Relaxed point defects in Sr3CuGa2 (C2/c)

Each is one defect in a periodic cell, named by the atoms that it adds and removes. Nearby atoms may have rearranged, and its site needn't be the most stable one. Unless it was free, the lattice is the bulk crystal's, which may come from another functional.

One Sr vacancy (Cu8Ga16Sr23), relaxed in r2SCAN:
47
Lattice="-6.4123 0 -12.9927 13.4592 5.4812 6.7349 26.9183 0 13.4697" pbc="T T T"
Sr -0.747 1.174 -9.175
Cu 2.423 2.281 -7.94
Sr 5.486 1.081 -6.79
Sr 1.476 1.08 -4.709
Cu 6.567 2.941 -4.664
Ga 4.536 2.06 -3.668
Sr 9.57 4.366 -3.56
Sr 7.647 1.081 -2.537
Ga 12.718 3.262 -2.382
Cu 10.711 2.281 -1.387
Sr 15.789 4.384 -1.309
Sr 3.684 1.213 -0.494
Ga 8.706 3.306 -0.406
Sr 13.88 1.174 -0.152
Ga 18.972 3.123 -0.122
Ga 6.656 2.254 0.668
Sr 11.798 4.299 0.737
Ga 16.854 2.242 0.841
Sr 9.773 1.202 1.833
Cu 14.901 3.207 1.965
Ga 12.89 2.254 2.997
Sr 18.109 4.127 3.122
Ga 23.198 2.242 3.302
Ga 10.84 3.306 4.072
Sr 15.862 1.213 4.159
Ga 21.08 3.123 4.264
Cu 19.074 2.314 5.419
Sr 13.842 4.454 5.4
Sr 24.263 4.384 5.452
Ga 16.996 3.361 6.28
Sr 22.228 1.144 6.518
Ga 27.334 3.262 6.524
Ga 15.01 2.06 7.334
Sr 20.093 4.324 7.418
Ga 25.281 2.168 7.593
Sr 30.481 4.366 7.703
Sr 18.07 1.08 8.375
Cu 23.232 3.247 8.568
Ga 21.183 2.168 9.543
Sr 26.371 4.324 9.717
Sr 24.236 1.144 10.617
Ga 29.468 3.361 10.856
Cu 27.391 2.314 11.716
Sr 32.622 4.454 11.735
Sr 28.355 4.127 14.013
Cu 31.563 3.207 15.17
Sr 34.667 4.299 16.398

One Cu vacancy (Cu7Ga16Sr24), relaxed in r2SCAN:
47
Lattice="-6.4123 0 -12.9927 13.4592 5.4812 6.7349 26.9183 0 13.4697" pbc="T T T"
Sr -0.709 1.19 -9.165
Cu 2.391 2.28 -7.96
Sr 5.606 1.254 -6.619
Sr 1.386 1.134 -4.815
Ga 4.394 2.082 -3.595
Sr 9.761 4.299 -3.499
Sr 7.528 1.254 -2.709
Ga 12.785 3.324 -2.337
Cu 10.742 2.28 -1.367
Sr 15.897 4.375 -1.219
Sr 3.618 1.158 -0.38
Ga 8.688 3.287 -0.439
Sr 13.842 1.19 -0.162
Ga 18.942 3.355 -0.1
Ga 6.678 2.221 0.718
Sr 11.757 4.328 0.746
Ga 16.915 2.166 0.967
Sr 9.773 1.175 1.833
Cu 14.895 3.223 1.949
Sr 20.026 1.204 2.071
Ga 12.868 2.221 2.947
Sr 18.005 4.298 3.146
Ga 23.137 2.166 3.175
Sr 15.928 1.158 4.046
Ga 10.858 3.287 4.104
Ga 21.11 3.355 4.243
Sr 14.015 4.349 5.106
Cu 19.117 2.261 5.238
Sr 24.155 4.375 5.361
Ga 17.104 3.293 6.25
Sr 22.171 1.17 6.409
Ga 27.267 3.324 6.48
Ga 15.152 2.082 7.26
Sr 20.155 4.348 7.339
Ga 25.24 2.217 7.574
Sr 30.291 4.299 7.641
Sr 18.16 1.134 8.481
Cu 23.232 3.218 8.568
Ga 21.224 2.217 9.561
Sr 26.309 4.348 9.797
Sr 24.293 1.17 10.727
Ga 29.361 3.293 10.886
Cu 27.347 2.261 11.897
Sr 32.449 4.349 12.03
Sr 28.459 4.298 13.989
Cu 31.569 3.223 15.187
Sr 34.707 4.328 16.389

One Ga vacancy (Cu8Ga15Sr24, net moment 1.1 μB), relaxed in r2SCAN:
47
Lattice="-6.4123 0 -12.9927 13.4592 5.4812 6.7349 26.9183 0 13.4697" pbc="T T T"
Sr -0.662 1.154 -9.185
Cu 2.411 2.276 -7.972
Sr 5.499 1.139 -6.747
Sr 1.489 1.117 -4.765
Cu 6.539 3.227 -4.651
Ga 4.54 2.127 -3.657
Sr 9.721 4.321 -3.466
Sr 7.655 1.185 -2.557
Ga 12.77 3.279 -2.342
Cu 10.745 2.263 -1.36
Sr 15.876 4.322 -1.234
Sr 3.582 1.192 -0.431
Ga 8.734 3.328 -0.378
Sr 13.891 1.169 -0.15
Ga 18.985 3.271 -0.091
Ga 6.686 2.141 0.71
Sr 11.793 4.314 0.766
Ga 16.962 2.204 1.039
Sr 9.747 1.115 1.812
Cu 14.903 3.217 1.964
Sr 20.123 1.137 2.082
Ga 12.861 2.172 2.932
Ga 23.202 2.203 3.167
Sr 18.135 4.231 3.308
Ga 10.834 3.279 4.028
Sr 15.892 1.195 4.096
Cu 21.358 3.405 4.14
Sr 13.899 4.356 5.11
Sr 24.253 4.367 5.38
Ga 16.927 3.414 6.313
Sr 22.235 1.208 6.356
Ga 27.323 3.282 6.492
Sr 20.033 4.263 7.219
Ga 14.959 2.186 7.333
Ga 25.282 2.187 7.577
Sr 30.398 4.323 7.657
Sr 18.062 1.154 8.465
Cu 23.236 3.217 8.527
Ga 21.201 2.221 9.474
Sr 26.36 4.305 9.759
Sr 24.272 1.181 10.681
Ga 29.43 3.334 10.876
Cu 27.412 2.275 11.873
Sr 32.528 4.265 11.996
Sr 28.467 4.336 13.975
Cu 31.613 3.236 15.153
Sr 34.69 4.334 16.32
